Relaxed structures: Fd-3m LaRh2(111) on P63/mmc Hf(0001)

1 cell of LaRh2(111) on 3 of Hf(0001), with [1-10] along [1-100]; the film is strained by +2.2% and +2.2% in the plane and −1.9% along its normal. The learned potential PET-MAD placed the film on the substrate, for up to three pairs of terminations. DFT then relaxed up to 6 Å on each side of the interface, with the rest of the substrate held and the rest of the film rigid, and the same atoms of each slab alone.

The interface (15 Hf, 6 La and 12 Rh atoms), relaxed in r2SCAN+rVV10:
33
Lattice="0 5.5126 0 -4.7741 -2.7563 0 0 0 38.4" pbc="T T F"
Hf -3.186 -1.838 7.032
Hf -1.595 0.919 7.032
Hf -0.003 3.675 7.032
Hf -3.183 1.836 9.454
Hf -0.001 1.836 9.454
Hf -1.592 4.593 9.454
Hf -3.183 -1.837 12.016
Hf -1.591 0.919 12.016
Hf 0 3.675 12.016
Hf -4.771 -0.912 14.552
Hf -1.585 -0.91 14.551
Hf -3.182 1.829 14.553
Hf -3.189 -1.809 17.004
Hf -4.75 0.917 17.02
Hf -1.604 0.899 17.023
Rh -3.18 -0.013 18.937
La -4.747 2.743 19.911
Rh -4.748 0.025 21.272
Rh -2.327 1.364 21.258
Rh -2.384 4.112 21.268
La -4.742 2.758 23.013
Rh -1.567 2.746 23.402
La -3.152 -0.003 23.886
Rh -0.761 1.381 25.576
Rh -3.152 2.757 25.577
Rh -0.766 4.135 25.573
La -3.158 0 27.217
Rh -4.747 2.753 27.795
La -1.567 2.757 28.102
Rh -3.926 -1.359 29.867
Rh -1.584 -0.001 29.871
Rh -3.933 1.354 29.868
La -1.553 2.765 31.261

The strained slab of Fd-3m LaRh2(111) alone (6 La and 12 Rh atoms), relaxed in r2SCAN+rVV10:
18
Lattice="0 5.5126 0 -4.7741 -2.7563 0 0 0 25.6" pbc="T T F"
Rh -3.182 -0.039 6.769
La -4.707 -2.656 7.098
Rh -4.755 0.043 8.807
Rh -2.343 1.419 8.791
Rh -2.325 4.151 8.806
La -4.742 2.77 10.461
Rh -1.57 2.753 10.952
La -3.152 0.009 11.462
Rh -0.762 1.389 13.12
Rh -3.154 2.765 13.121
Rh -0.767 4.143 13.117
La -3.16 0.009 14.761
Rh -4.748 2.762 15.338
La -1.569 2.765 15.646
Rh -3.927 -1.351 17.411
Rh -1.585 0.008 17.415
Rh -3.934 1.362 17.412
La -1.554 2.773 18.805

The interface (15 Hf, 6 La and 12 Rh atoms), relaxed in r2SCAN+rVV10:
33
Lattice="0 5.5126 0 -4.7741 -2.7563 0 0 0 38.4" pbc="T T F"
Hf -3.186 -1.838 7.381
Hf -1.595 0.919 7.381
Hf -0.003 3.675 7.381
Hf -3.183 1.836 9.802
Hf -0.001 1.836 9.802
Hf -1.592 4.593 9.802
Hf -3.183 -1.837 12.365
Hf -1.591 0.919 12.365
Hf 0 3.675 12.365
Hf -4.572 -0.797 14.84
Hf -1.583 4.356 14.847
Hf -3.389 1.948 14.851
Hf -1.589 0.92 16.694
Hf -0.004 3.661 17.802
Hf -3.186 3.665 17.889
La -1.593 0.906 19.365
Rh -3.979 -0.482 20.24
Rh -3.97 2.295 20.232
Rh -1.605 3.669 20.24
La -1.587 0.915 22.374
Rh -3.188 3.656 22.486
La 0 3.664 23.07
Rh -2.388 -0.471 24.713
Rh 0 0.907 24.717
Rh -2.383 2.287 24.716
La -0.001 3.66 26.383
Rh -1.595 0.902 26.875
La -3.188 3.66 27.414
Rh -0.804 -0.448 29.044
Rh -3.162 0.896 29.043
Rh -0.814 2.262 29.047
La -3.187 3.66 30.777
Rh -0.003 3.659 31.041

The strained slab of Fd-3m LaRh2(111) alone (6 La and 12 Rh atoms), relaxed in r2SCAN+rVV10:
18
Lattice="0 5.5126 0 -4.7741 -2.7563 0 0 0 25.6" pbc="T T F"
La -2.02 1.514 6.779
Rh -4.107 2.359 8.185
Rh -1.645 3.742 8.177
Rh -4.054 -0.396 8.294
La -1.595 0.883 9.914
Rh -3.196 3.633 10.333
La -0.001 3.62 10.888
Rh -4.773 -1.893 12.495
Rh -2.386 -0.514 12.491
Rh -2.381 2.244 12.494
La 0 3.617 14.16
Rh -1.593 0.859 14.652
La -3.187 3.617 15.192
Rh -3.161 0.853 16.82
Rh -0.812 2.219 16.824
Rh -0.802 5.022 16.822
La -3.185 3.617 18.554
Rh -0.001 3.615 18.818
